Relaxed structures: Zn0.3125Cd0.6875Se/Cd0.75Mg0.25S0.875Se0.125 on InP(001)

Each layer is strained to the substrate's lattice, and an alloy is one quasirandom cell.

Bulk Cd0.75Mg0.25S0.875Se0.125, strained in its (001) plane (12 Cd, 4 Mg, 14 S and 2 Se atoms), relaxed in r2SCAN+rVV10:
32
Lattice="8.3226 0 0 0 8.3226 0 0 0 11.5394" pbc="T T T"
Cd 0.061 4.17 0.629
Cd 4.093 4.186 0.631
Mg 4.159 -0.001 0.695
Cd 0.011 8.312 0.704
S 2.143 0.014 2.104
S 6.189 0.013 2.087
Se 6.24 4.148 2.142
S 2.075 4.147 2.163
Cd 2.111 2.062 3.623
Cd 2.066 6.26 3.567
Cd 6.261 6.315 3.62
Cd 6.207 2.008 3.679
S 0.015 2.067 5.071
S 0.016 6.252 5.061
S 4.141 2.072 5.182
Se 4.149 6.247 5.176
Cd 0.016 4.164 6.518
Cd 0.027 8.317 6.536
Mg 4.158 0.058 6.574
Mg 4.159 4.101 6.571
S 6.205 0.007 7.905
S 6.2 4.156 7.918
S 2.138 8.262 7.949
S 2.133 4.206 7.961
Cd 2.1 2.062 9.341
Mg 2.084 6.245 9.346
Cd 6.225 2.077 9.378
Cd 6.202 6.248 9.374
S 0.05 6.259 10.719
S 4.151 2.018 10.843
S 0.013 2.061 10.771
S 4.077 6.323 10.791

A superlattice of the two layers (34 Cd, 5 Mg, 20 S, 28 Se and 9 Zn atoms), relaxed in r2SCAN:
96
Lattice="8.3226 0 0 0 8.3226 0 0 0 35.5571" pbc="T T T"
Zn 8.296 0.028 0.734
Cd 4.204 4.082 0.737
Zn 8.286 4.135 0.694
Zn 4.183 0.092 0.776
Se 2.069 0.025 2.041
Se 1.961 4.159 2.093
Se 6.249 0.11 2.157
Se 6.365 4.059 2.234
Cd 2.063 6.27 3.646
Cd 2.054 2.075 3.682
Zn 6.273 2.061 3.668
Cd 6.254 6.269 3.696
Se 4.269 2.087 5.117
Se 8.214 2.071 5.171
Se 0.024 6.238 5.298
Se 4.132 6.24 5.267
Cd 0.018 0.038 6.831
Cd 4.133 0.054 6.81
Cd 0.021 4.109 6.844
Cd 4.138 4.11 6.824
Se 6.239 0.004 8.38
Se 6.237 4.16 8.407
Se 2.071 0.115 8.478
Se 2.083 4.035 8.506
Zn 2.056 2.057 9.985
Cd 6.277 2.07 9.992
Cd 2.056 6.249 9.976
Cd 6.278 6.256 9.98
Se 4.059 1.977 11.407
Se 0.111 2.089 11.515
Se 4.177 6.344 11.541
Se 8.317 6.233 11.644
Zn 0.009 0.037 12.918
Zn 4.179 0.042 12.909
Zn 0.016 4.123 12.947
Cd 4.176 4.116 12.938
Se 2.097 0.009 14.223
Se 6.251 0.13 14.286
Se 6.36 4.044 14.418
Se 1.986 4.165 14.382
Cd 6.257 6.287 15.829
Cd 2.1 2.03 15.901
Zn 6.266 2.049 15.854
Cd 2.08 6.306 15.893
Se 8.221 2.026 17.339
Se 4.3 1.996 17.35
Se 4.182 6.331 17.467
Se 8.314 6.278 17.475
Cd 0.033 4.106 18.943
Cd 4.139 4.13 18.898
Mg 4.194 0.037 19.021
Cd 8.294 0.042 19.074
S 2.155 0.045 20.399
S 2.097 4.119 20.425
S 6.169 0.037 20.473
Se 6.235 4.129 20.494
Cd 2.071 6.248 21.831
Cd 2.114 2.074 21.952
Cd 6.256 6.305 21.959
Cd 6.203 2.022 22.069
S 0.032 2.07 23.422
S 0.037 6.253 23.369
S 4.121 2.073 23.537
Se 4.124 6.247 23.489
Mg 4.138 0.048 24.902
Mg 4.141 4.111 24.89
Cd 0.019 4.18 24.856
Cd 0.028 8.304 24.873
S 6.188 0.006 26.231
S 6.184 4.158 26.235
S 2.14 4.217 26.297
S 2.139 8.262 26.295
Cd 2.112 2.073 27.678
Cd 6.201 2.081 27.71
Mg 2.107 6.246 27.682
Cd 6.189 6.244 27.704
S 0.058 6.242 29.019
S 0.008 2.083 29.085
S 4.076 6.31 29.149
S 4.143 2.017 29.214
Cd 0.07 4.179 30.507
Cd 0.016 8.307 30.513
Cd 4.078 4.184 30.561
Mg 4.133 8.305 30.594
S 6.213 8.317 31.91
Se 6.257 4.16 32.038
S 2.096 8.314 31.978
S 2.05 4.165 32.098
Cd 2.036 2.034 33.505
Cd 6.268 1.973 33.506
Cd 1.982 6.283 33.52
Cd 6.327 6.341 33.496
S 4.158 1.943 34.921
S 8.308 2.061 35.034
Se 4.173 6.374 34.984
S 8.294 6.264 35.1
